Relaxed structures from a DFT study of these cases:
- an O vacancy with added F near the interface of amorphous HfO2 on amorphous In2O3
- an O vacancy near the interface of amorphous HfO2 on amorphous In2O3

They can include metastable forms and reference structures, such as a clean host or a free molecule. Learned potentials proposed many of the starting structures, and made any amorphous part.

A periodic cell (FHf40In52O157, net moment 1 μB), relaxed in r2SCAN:
250
Lattice="11 0 0 0 11 0 0 0 26.2338" pbc="T T T"
O 9.517 7.145 0.235
Hf 7.706 8.142 0.199
O 5.833 9.475 0.231
Hf 5.585 5.49 0.315
O 10.98 4.579 0.392
In 1.808 5.689 0.537
O 3.892 6.455 0.499
O 1.039 0.845 0.565
In 9.822 0.24 0.658
O 7.718 0.877 0.745
O 2.702 3.683 0.982
O 2.776 9.689 1.096
In 5.715 0.349 1.386
In 0.737 2.918 1.411
In 4.303 8.3 1.39
O 3.769 1.285 1.59
O 6.48 7.183 1.598
O 8.659 9.343 1.634
O 9.867 2.007 1.923
In 10.731 8.319 1.866
O 1.516 7.228 2.035
In 7.898 2.915 2.054
O 5.593 4.595 2.084
In 2.103 0.158 2.447
O 6.104 2.006 2.65
In 4.203 3.072 2.69
O 0.983 4.733 2.887
O 8.239 4.805 2.942
O 0.193 10.165 3.018
O 5.585 10.166 3.2
O 1.323 1.951 3.288
In 7.467 9.237 3.298
In 6.452 5.968 3.438
O 4.274 7.481 3.364
In 10.124 5.342 3.577
In 2.373 6.439 3.739
O 10.042 7.464 3.709
In 10.243 1.501 3.963
O 8.221 2.122 4.148
O 3.519 4.518 4.141
O 7.12 7.625 4.453
O 2.656 10.581 4.492
In 6.33 0.981 4.605
In 1.614 3.594 4.624
O 4.345 2.009 4.657
In 4.225 9.054 4.811
O 10.452 3.477 4.874
O 7.912 10.498 4.886
In 0.763 9.582 4.99
O 2.236 8.06 5.213
O 6.404 5.019 5.411
O 1.337 5.6 5.521
In 8.239 3.64 5.614
O 9.207 5.542 5.644
In 8.913 7.566 5.569
O 10.694 0.48 5.696
In 4.789 3.707 5.834
In 3.201 0.865 6.141
O 5.081 10.666 6.136
O 6.67 2.392 6.304
O 1.839 2.568 6.427
O 10.344 8.886 6.451
O 4.593 7.903 6.62
In 8.969 10.55 6.655
In 10.811 4.9 6.838
In 2.645 6.739 6.915
O 7.572 7.908 7.144
O 4.144 5.189 7.215
In 5.992 6.334 7.167
In 0.315 1.63 7.53
O 4.194 2.318 7.502
O 9.698 3.178 7.546
O 1.875 10.921 7.626
In 5.683 9.363 7.844
In 6.007 1.413 8.009
O 1.506 5.003 8.12
O 7.402 10.777 8.095
O 10.117 0.129 8.387
O 1.582 7.696 8.418
In 2.95 3.63 8.545
O 9.843 6.027 8.45
In 0.437 9.397 8.518
O 7.22 5.14 8.614
In 8.206 7.255 9.059
O 5.945 7.673 9.077
O 4.697 10.918 9.057
O 1.48 2.173 9.373
In 9.009 3.999 9.409
In 2.684 0.382 9.623
In 0.642 6.189 9.574
O 9.656 8.793 9.613
O 6.466 2.279 9.827
In 8.658 10.88 9.959
O 4.042 4.317 10.121
In 6.064 4.359 10.204
O 1.407 9.945 10.412
O 10.682 4.565 10.525
O 9.379 1.919 10.599
O 6.681 9.966 10.857
In 5.516 0.761 11.006
In 5.662 7.95 11.128
In 0.381 2.706 11.169
O 3.584 7.385 11.243
O 7.962 7.354 11.177
O 7.914 4.283 11.308
O 3.539 1.145 11.415
O 0.641 7.054 11.452
O 5.792 5.864 11.712
In 9.826 8.226 11.713
O 1.943 4.218 11.944
In 2.06 8.613 11.866
O 9.16 10.263 11.942
In 3.723 5.387 11.97
In 8.298 2.551 12.419
O 6.811 1.067 12.584
In 7.703 5.899 12.724
In 0.258 5.373 12.818
O 0.916 1.468 12.871
In 2.951 2.415 13.041
O 10.235 3.588 13.008
In 7.286 10.067 13.005
O 4.58 3.674 13.134
O 5.85 8.575 13.17
O 9.57 6.78 13.342
O 0.25 9.007 13.266
In 10.389 10.897 13.486
O 3.176 9.103 13.552
O 9.213 1.522 14.079
O 7.237 3.46 14.182
O 4.012 6.086 14.172
O 1.601 3.847 14.454
O 3.614 1.092 14.618
O 6.77 5.999 14.585
O 0.829 6.393 14.644
O 8.783 9.391 14.581
Hf 0.119 2.594 14.667
Hf 4.541 8.104 14.725
Hf 5.443 4.309 14.807
In 2.244 10.471 14.78
F 6.872 0.337 15.094
Hf 10.515 7.942 15.052
O 0.474 0.495 15.252
Hf 2.46 5.498 15.52
Hf 8 2.281 15.668
O 9.66 3.609 15.718
O 1.225 8.813 15.687
O 6.252 8.455 15.793
O 3.65 3.876 15.981
O 3.861 9.78 16.078
Hf 4.82 0.676 16.236
O 9.242 6.524 16.237
O 5.941 2.567 16.267
O 3.375 7.202 16.34
Hf 7.165 6.823 16.44
Hf 8.11 9.993 16.465
O 9.08 0.79 16.601
O 0.846 2.435 16.699
O 5.719 5.37 16.724
O 10.032 9.308 16.862
Hf 9.396 4.764 17.329
Hf 0.063 0.744 17.446
O 1.737 5.077 17.366
Hf 2.28 8.536 17.374
O 6.277 10.742 17.388
O 8.042 3.252 17.54
O 3.589 1.176 17.629
Hf 2.546 3.151 17.657
O 7.834 8.36 17.756
O 1.494 10.399 17.907
Hf 6.23 3.995 18.025
O 0.677 7.488 18.119
O 7.661 5.637 18.252
O 4.402 3.395 18.569
O 10.616 4.477 18.809
Hf 9.937 8.612 18.809
O 8.489 10.366 18.809
O 10.045 1.586 19.046
O 1.477 1.657 19.011
Hf 6.557 9.714 19.084
O 3.182 9.049 19.199
Hf 2.89 0.15 19.413
Hf 1.219 5.838 19.373
O 5.841 7.878 19.374
O 2.127 3.899 19.631
O 3.164 6.266 19.566
O 9.072 7.191 19.893
O 4.966 10.779 19.859
Hf 0.228 2.932 20.149
O 6.122 4.485 20.077
Hf 7.147 6.422 20.209
O 10.514 9.904 20.23
Hf 8.926 0.601 20.427
Hf 4.087 3.665 20.532
Hf 4.031 7.672 20.509
O 7.2 1.804 20.583
O 0.513 7.417 20.635
O 3.645 1.703 20.808
O 7.171 10.245 21.033
O 0.291 4.91 21.192
O 1.925 10.741 21.226
O 8.426 5.134 21.275
O 9.573 2.488 21.352
Hf 5.617 0.78 21.531
O 5.484 6.652 21.496
Hf 0.846 9.087 21.727
Hf 7.454 3.487 21.831
Hf 9.903 6.521 21.833
O 1.082 2.465 22
O 3.19 4.722 21.979
O 7.799 7.596 21.972
O 2.785 8.058 22.037
O 5.374 2.85 22.138
O 9.322 0.116 22.366
O 10.011 8.52 22.62
O 4.253 10.915 22.714
Hf 2.472 1.065 22.829
Hf 8.035 9.558 22.869
Hf 1.314 4.441 23.027
O 6.459 4.78 23.185
O 0.648 6.46 23.203
Hf 10.224 1.781 23.298
Hf 6.497 6.801 23.368
O 6.778 0.315 23.501
O 8.201 2.761 23.509
Hf 4.441 4.403 23.614
O 6.15 8.828 23.614
O 0.811 0.597 23.831
O 2.99 2.826 23.811
O 1.158 9.04 23.806
O 9.202 6.277 23.869
O 10.741 3.658 24.001
O 4.568 6.437 23.955
Hf 2.629 7.314 24.003
O 2.5 5.231 24.506
Hf 5.031 10.302 24.529
Hf 10.471 7.874 24.668
O 8.57 9.002 24.772
O 3.142 0.434 24.857
O 3.523 8.917 24.904
O 9.359 1.115 25.031
Hf 7.433 1.771 25.114
In 9.386 4.77 25.332
O 6.908 6.543 25.394
O 4.98 3.883 25.499
Hf 1.771 10.099 25.547
O 5.483 1.13 25.575
O 1.276 7.375 25.59
In 3.539 2.248 25.875
O 7.827 3.6 26.173
O 10.864 9.499 26.216

A periodic cell (FHf40In52O157, charge +1), relaxed in r2SCAN:
250
Lattice="11 0 0 0 11 0 0 0 26.2338" pbc="T T T"
O 10.868 9.499 0.008
Hf 7.705 8.149 0.213
Hf 5.585 5.484 0.337
O 9.514 7.147 0.252
O 5.83 9.471 0.251
O 10.988 4.586 0.417
O 3.894 6.454 0.521
In 9.826 0.243 0.631
O 1.061 0.839 0.567
In 1.808 5.705 0.569
O 7.725 0.883 0.745
O 2.719 3.688 0.994
O 2.786 9.683 1.11
In 5.726 0.344 1.392
In 0.762 2.918 1.417
In 4.308 8.295 1.41
O 3.78 1.278 1.594
O 6.506 7.183 1.641
O 8.662 9.341 1.661
O 9.902 1.993 1.892
In 10.722 8.326 1.893
In 7.924 2.867 2.048
O 5.58 4.602 2.11
O 1.512 7.248 2.075
In 2.123 0.153 2.452
O 6.1 2.013 2.647
In 4.191 3.066 2.705
O 1.015 4.752 2.903
O 8.251 4.721 3.033
O 0.2 10.182 3.06
O 5.623 10.158 3.221
O 1.37 1.953 3.289
In 7.483 9.168 3.328
O 4.259 7.487 3.383
In 6.49 5.933 3.457
In 10.15 5.331 3.607
O 10.026 7.453 3.733
In 2.364 6.43 3.78
In 10.29 1.426 3.916
O 8.251 1.99 4.097
O 3.508 4.501 4.181
O 7.149 7.571 4.505
O 2.684 10.547 4.492
In 6.344 0.936 4.57
O 4.352 1.982 4.654
In 1.582 3.596 4.663
O 10.435 3.416 4.781
In 4.238 9.028 4.842
O 7.901 10.417 4.932
In 0.797 9.571 5.021
O 2.245 8.033 5.274
O 6.416 4.987 5.416
In 8.293 3.576 5.511
O 1.288 5.58 5.566
In 8.954 7.516 5.638
O 10.727 0.459 5.688
O 9.226 5.487 5.664
In 4.8 3.689 5.825
In 3.209 0.847 6.128
O 6.696 2.368 6.232
O 5.106 10.659 6.16
O 1.849 2.541 6.44
O 10.374 8.876 6.462
O 4.623 7.88 6.625
In 9.008 10.542 6.647
In 10.768 4.924 6.985
In 2.635 6.704 6.981
In 6.024 6.306 7.143
O 4.183 5.164 7.25
O 7.584 7.866 7.184
O 9.652 3.096 7.444
In 0.34 1.581 7.527
O 4.217 2.298 7.48
O 1.895 10.869 7.598
In 5.743 9.298 7.849
In 6.015 1.338 7.887
O 1.563 4.982 8.134
O 7.426 10.74 8.074
O 10.079 6.409 8.306
O 10.147 0.087 8.381
In 2.969 3.58 8.543
In 0.406 9.256 8.545
O 7.289 5.109 8.604
O 1.703 7.661 8.563
O 4.731 10.903 9.017
In 8.277 7.143 9.075
O 5.943 7.604 9.089
O 1.509 2.13 9.375
In 8.729 3.506 9.35
In 2.682 0.314 9.582
O 6.623 2.328 9.639
In 0.707 6.043 9.698
O 9.591 8.825 9.655
In 8.674 10.795 9.951
O 10.457 4.364 10.061
O 4.043 4.136 10.197
In 6.034 4.427 10.174
O 1.373 9.945 10.414
O 9.329 1.8 10.629
O 6.704 9.947 10.829
In 5.601 0.77 10.868
In 0.358 2.837 11.11
In 5.65 7.932 11.125
O 7.937 7.294 11.179
O 3.621 1.058 11.343
O 7.826 4.227 11.317
O 3.559 7.391 11.251
O 0.506 7.119 11.453
O 1.687 4.671 11.571
O 5.736 5.853 11.726
In 9.745 8.242 11.759
In 2.015 8.601 11.856
In 3.654 5.382 11.96
O 9.118 10.273 11.989
In 8.269 2.545 12.433
O 6.75 1.09 12.546
In 7.678 5.852 12.73
O 0.977 1.595 12.799
O 10.219 3.668 12.902
In 0.237 5.487 12.947
In 3.053 2.199 12.998
In 7.235 10.097 13.013
O 4.438 3.68 13.136
O 5.823 8.595 13.151
O 0.231 9.032 13.302
O 9.513 6.804 13.398
In 10.365 10.912 13.503
O 3.141 9.083 13.554
O 9.25 1.587 14.058
O 7.184 3.459 14.172
O 4 6.093 14.178
O 1.571 3.995 14.275
O 3.647 1.026 14.615
Hf 0.144 2.67 14.596
O 6.734 6 14.583
O 8.761 9.441 14.588
O 0.79 6.461 14.75
Hf 4.526 8.11 14.72
Hf 5.393 4.323 14.806
In 2.234 10.441 14.807
F 6.883 0.38 15.083
Hf 10.474 8.008 15.104
O 0.5 0.561 15.187
Hf 2.445 5.53 15.533
Hf 8.006 2.316 15.667
O 9.666 3.66 15.675
O 1.202 8.856 15.732
O 6.243 8.476 15.773
O 3.596 3.871 15.952
O 3.854 9.783 16.104
O 9.206 6.556 16.247
Hf 4.826 0.678 16.267
O 5.933 2.582 16.278
O 3.356 7.223 16.338
Hf 7.137 6.839 16.442
Hf 8.094 10.021 16.476
O 9.094 0.817 16.577
O 0.874 2.494 16.62
O 5.691 5.365 16.713
O 10.001 9.301 16.856
Hf 9.395 4.797 17.316
Hf 0.081 0.817 17.422
O 1.738 5.103 17.379
Hf 2.274 8.556 17.401
O 6.278 10.762 17.393
O 8.053 3.279 17.519
O 3.585 1.197 17.637
Hf 2.54 3.183 17.672
O 7.798 8.382 17.758
O 1.465 10.434 17.912
Hf 6.23 4.007 18.026
O 0.662 7.513 18.135
O 7.641 5.652 18.247
O 4.393 3.433 18.565
O 10.611 4.498 18.801
Hf 9.926 8.635 18.824
O 8.485 10.387 18.798
O 10.05 1.601 19.035
O 1.469 1.711 18.968
Hf 6.552 9.725 19.097
O 3.164 9.085 19.216
Hf 2.88 0.177 19.421
Hf 1.206 5.865 19.39
O 5.827 7.896 19.384
O 2.122 3.93 19.648
O 3.145 6.312 19.564
O 9.057 7.213 19.894
O 4.96 10.797 19.858
O 6.117 4.498 20.081
Hf 0.218 2.962 20.154
Hf 7.135 6.436 20.218
O 10.492 9.921 20.25
Hf 8.928 0.613 20.424
Hf 4.083 3.683 20.539
Hf 4.022 7.699 20.526
O 7.196 1.816 20.582
O 0.496 7.44 20.653
O 3.633 1.722 20.805
O 7.172 10.253 21.034
O 0.277 4.929 21.197
O 1.906 10.769 21.223
O 9.568 2.502 21.346
O 8.419 5.149 21.276
Hf 5.615 0.793 21.535
O 5.475 6.671 21.505
Hf 0.835 9.11 21.745
Hf 7.446 3.501 21.831
Hf 9.889 6.54 21.847
O 1.077 2.486 22
O 3.187 4.738 21.986
O 7.795 7.604 21.985
O 2.772 8.08 22.05
O 5.367 2.86 22.14
O 9.313 0.134 22.368
O 10.003 8.536 22.639
O 4.247 10.926 22.715
Hf 2.466 1.081 22.836
Hf 8.034 9.571 22.88
Hf 1.308 4.456 23.036
O 6.451 4.793 23.189
O 0.638 6.471 23.218
Hf 10.22 1.796 23.293
Hf 6.49 6.811 23.383
O 6.772 0.33 23.498
O 8.196 2.777 23.51
Hf 4.434 4.416 23.624
O 6.152 8.841 23.624
O 0.804 0.609 23.826
O 2.987 2.837 23.82
O 1.15 9.049 23.825
O 9.194 6.287 23.886
O 10.739 3.668 24.012
O 4.561 6.45 23.962
Hf 2.622 7.323 24.015
O 2.497 5.24 24.515
Hf 5.026 10.311 24.529
Hf 10.468 7.88 24.685
O 8.57 9.018 24.791
O 3.138 0.44 24.86
O 3.524 8.924 24.913
O 9.351 1.123 25.021
Hf 7.428 1.785 25.109
In 9.397 4.777 25.348
O 6.889 6.559 25.415
O 4.987 3.887 25.507
O 5.486 1.129 25.581
O 1.277 7.383 25.61
Hf 1.779 10.101 25.564
In 3.547 2.249 25.882
O 7.834 3.608 26.189

A periodic cell (FHf40In52O157, charge +1), relaxed in HSE06:
250
Lattice="11 0 0 0 11 0 0 0 26.2338" pbc="T T T"
O 10.855 9.497 0.026
Hf 7.7 8.119 0.246
O 9.503 7.156 0.284
O 5.773 9.45 0.29
O 10.988 4.546 0.418
Hf 5.567 5.506 0.366
O 3.866 6.452 0.525
In 9.814 0.234 0.633
O 1.038 0.852 0.569
In 1.784 5.679 0.587
O 7.725 0.85 0.739
O 2.71 3.672 0.996
O 2.725 9.714 1.096
In 5.725 0.34 1.404
In 0.759 2.897 1.421
In 4.202 8.309 1.37
O 3.784 1.284 1.61
O 6.525 7.109 1.631
O 8.639 9.325 1.693
O 9.901 1.957 1.912
In 10.723 8.322 1.908
In 7.944 2.849 2.047
O 5.576 4.607 2.134
O 1.504 7.231 2.07
In 2.108 0.162 2.456
O 6.121 2.017 2.633
In 4.207 3.071 2.709
O 1.02 4.75 2.908
O 8.303 4.709 2.985
O 0.221 10.153 3.076
O 1.359 1.954 3.291
O 4.195 7.589 3.346
O 5.653 10.214 3.255
In 6.593 5.898 3.441
In 7.479 9.207 3.362
In 10.17 5.316 3.617
O 10.06 7.421 3.74
In 2.362 6.452 3.783
In 10.293 1.449 3.939
O 8.262 2.022 4.114
O 3.502 4.513 4.176
O 7.2 7.561 4.468
O 2.683 10.568 4.503
In 6.358 0.966 4.568
O 4.376 2.018 4.653
In 1.593 3.608 4.66
O 10.453 3.421 4.791
In 4.224 9.06 4.842
In 0.81 9.584 5.034
O 7.909 10.446 4.952
O 2.245 8.04 5.289
O 6.436 4.999 5.412
In 8.325 3.566 5.556
O 1.303 5.581 5.576
In 8.979 7.503 5.625
O 10.724 0.461 5.69
O 9.245 5.476 5.673
In 4.81 3.725 5.814
In 3.226 0.876 6.118
O 6.708 2.385 6.23
O 5.109 10.692 6.153
O 1.847 2.533 6.421
O 10.377 8.879 6.451
O 4.654 7.915 6.606
In 9.023 10.536 6.655
In 10.787 4.935 7
In 2.639 6.712 6.98
In 6.036 6.329 7.131
O 4.199 5.204 7.229
O 7.613 7.841 7.17
In 0.363 1.573 7.527
O 4.23 2.338 7.461
O 9.673 3.107 7.453
O 1.915 10.887 7.587
In 5.759 9.318 7.833
In 6.019 1.346 7.856
O 1.58 4.982 8.145
O 7.442 10.75 8.068
O 10.088 6.391 8.334
O 10.172 0.079 8.378
In 2.981 3.585 8.545
O 1.689 7.65 8.547
O 7.296 5.114 8.615
In 0.415 9.252 8.557
O 4.749 10.915 8.973
In 8.29 7.145 9.068
O 5.96 7.632 9.07
O 1.539 2.129 9.373
In 8.746 3.506 9.359
In 2.706 0.31 9.557
O 6.624 2.332 9.606
In 0.718 6.031 9.716
O 9.602 8.831 9.662
In 8.704 10.791 9.956
O 10.478 4.34 10.052
O 4.058 4.138 10.188
In 6.045 4.421 10.162
O 1.424 9.931 10.387
O 9.322 1.795 10.618
In 5.65 0.762 10.806
O 6.712 9.938 10.797
In 0.396 2.857 11.118
In 5.644 7.915 11.101
O 7.948 7.285 11.168
O 3.685 1.014 11.296
O 7.82 4.211 11.322
O 3.564 7.387 11.255
O 0.498 7.14 11.449
O 1.682 4.736 11.554
O 5.741 5.848 11.703
In 9.74 8.239 11.766
In 2.015 8.593 11.839
In 3.659 5.38 11.948
O 9.098 10.258 12.009
In 8.277 2.53 12.423
O 6.755 1.078 12.512
In 7.678 5.848 12.711
O 1.1 1.715 12.788
In 3.158 2.122 12.948
O 10.222 3.671 12.886
In 0.244 5.495 12.963
In 7.188 10.084 12.965
O 4.413 3.688 13.131
O 5.789 8.599 13.119
O 0.185 9.021 13.327
O 9.51 6.783 13.388
O 3.105 9.086 13.538
In 10.204 10.808 13.672
O 9.257 1.597 14.046
O 7.163 3.407 14.172
O 4.003 6.094 14.182
O 1.505 4.091 14.309
Hf 0.168 2.672 14.55
O 3.667 0.997 14.607
O 6.751 5.954 14.567
O 8.711 9.432 14.594
Hf 4.496 8.111 14.707
Hf 5.392 4.309 14.801
O 0.801 6.5 14.757
In 2.219 10.441 14.788
F 6.871 0.376 15.092
O 0.502 0.566 15.149
Hf 10.472 7.973 15.118
Hf 2.445 5.531 15.537
Hf 8.007 2.303 15.665
O 9.664 3.626 15.683
O 6.218 8.438 15.742
O 1.174 8.892 15.743
O 3.59 3.868 15.945
O 3.831 9.785 16.093
O 9.185 6.521 16.245
Hf 4.819 0.668 16.274
O 5.926 2.57 16.29
O 3.335 7.246 16.324
Hf 7.121 6.818 16.431
Hf 8.069 10 16.497
O 9.101 0.782 16.56
O 0.898 2.483 16.592
O 5.687 5.344 16.697
O 9.955 9.231 16.858
Hf 9.38 4.77 17.311
Hf 0.084 0.841 17.419
O 1.749 5.1 17.386
Hf 2.257 8.574 17.392
O 6.261 10.739 17.399
O 8.039 3.261 17.517
O 3.574 1.183 17.642
Hf 2.539 3.183 17.668
O 7.739 8.363 17.755
O 1.43 10.437 17.934
Hf 6.219 3.994 18.021
O 0.657 7.508 18.13
O 7.621 5.632 18.244
O 4.387 3.421 18.571
O 10.61 4.485 18.787
Hf 9.926 8.616 18.844
O 8.475 10.36 18.798
O 10.049 1.587 19.034
O 1.465 1.72 18.958
Hf 6.54 9.708 19.108
O 3.157 9.092 19.205
Hf 2.868 0.176 19.43
Hf 1.198 5.858 19.381
O 5.808 7.892 19.41
O 2.12 3.928 19.648
O 3.122 6.328 19.571
O 9.015 7.219 19.905
O 4.954 10.784 19.878
O 6.106 4.482 20.082
Hf 0.214 2.958 20.153
Hf 7.113 6.421 20.231
O 10.474 9.915 20.265
Hf 8.931 0.59 20.43
Hf 4.078 3.665 20.544
Hf 3.999 7.708 20.531
O 7.198 1.8 20.607
O 0.447 7.444 20.633
O 3.623 1.706 20.816
O 7.174 10.239 21.04
O 0.263 4.917 21.185
O 1.891 10.757 21.231
O 9.58 2.463 21.347
O 8.406 5.135 21.279
Hf 5.622 0.776 21.549
O 5.447 6.669 21.503
Hf 7.423 3.495 21.845
Hf 0.813 9.098 21.758
Hf 9.873 6.529 21.856
O 1.079 2.478 21.999
O 3.183 4.716 21.985
O 7.777 7.572 22.02
O 2.737 8.087 22.049
O 5.361 2.844 22.14
O 9.305 0.111 22.377
O 9.982 8.511 22.652
O 4.241 10.927 22.729
Hf 2.475 1.085 22.83
Hf 8.021 9.552 22.896
Hf 1.304 4.449 23.02
O 6.422 4.796 23.182
O 0.659 6.468 23.173
Hf 10.219 1.774 23.29
Hf 6.427 6.818 23.389
O 6.761 0.316 23.507
O 8.194 2.762 23.51
Hf 4.409 4.413 23.641
O 6.124 8.848 23.622
O 0.815 0.595 23.828
O 2.992 2.829 23.828
O 1.111 9.031 23.846
O 9.248 6.247 23.92
O 10.746 3.641 24.002
O 4.513 6.454 23.955
Hf 2.576 7.315 24.02
O 2.482 5.225 24.501
Hf 5.001 10.304 24.546
Hf 10.443 7.862 24.707
O 8.543 8.985 24.802
O 3.14 0.46 24.87
O 3.474 8.935 24.92
O 9.354 1.102 25.018
Hf 7.434 1.759 25.112
In 9.417 4.715 25.337
O 6.855 6.563 25.405
O 4.987 3.898 25.521
Hf 1.74 10.149 25.541
O 5.489 1.115 25.596
O 1.232 7.316 25.606
In 3.566 2.254 25.894
O 7.871 3.563 26.189
